Relaxed structures: Ni3Sn with Au on 5 of 18 Ni sites

The cell and atoms relaxed within their starting symmetry. The learned potential PET-MAD chose the sites of any additives.

The crystal (Au5Ni13Sn6), relaxed in r2SCAN:
{"group": "C2", "cell": {"a": 10.442, "b": 9.065, "c": 7.203, "beta": 94.11}, "sites": [["Au", "2b", 0, 0.7203, 0.5], ["Au", "4c", 0.164, 0.4452, 0.3372], ["Au", "4c", 0.1681, 0.2244, 0.8281], ["Ni", "2a", 0, 0.9337, 0], ["Ni", "4c", 0.0766, 0.6807, 0.156], ["Ni", "4c", 0.0808, 0.9863, 0.6629], ["Ni", "4c", 0.0819, 0.1709, 0.1609], ["Ni", "4c", 0.0945, 0.4911, 0.6834], ["Ni", "4c", 0.2427, 0.178, 0.4789], ["Ni", "4c", 0.2478, 0.9892, 0.0046], ["Sn", "2a", 0, 0.4292, 0], ["Sn", "2b", 0, 0.2374, 0.5], ["Sn", "4c", 0.159, 0.9284, 0.3231], ["Sn", "4c", 0.1651, 0.7455, 0.8402]]}
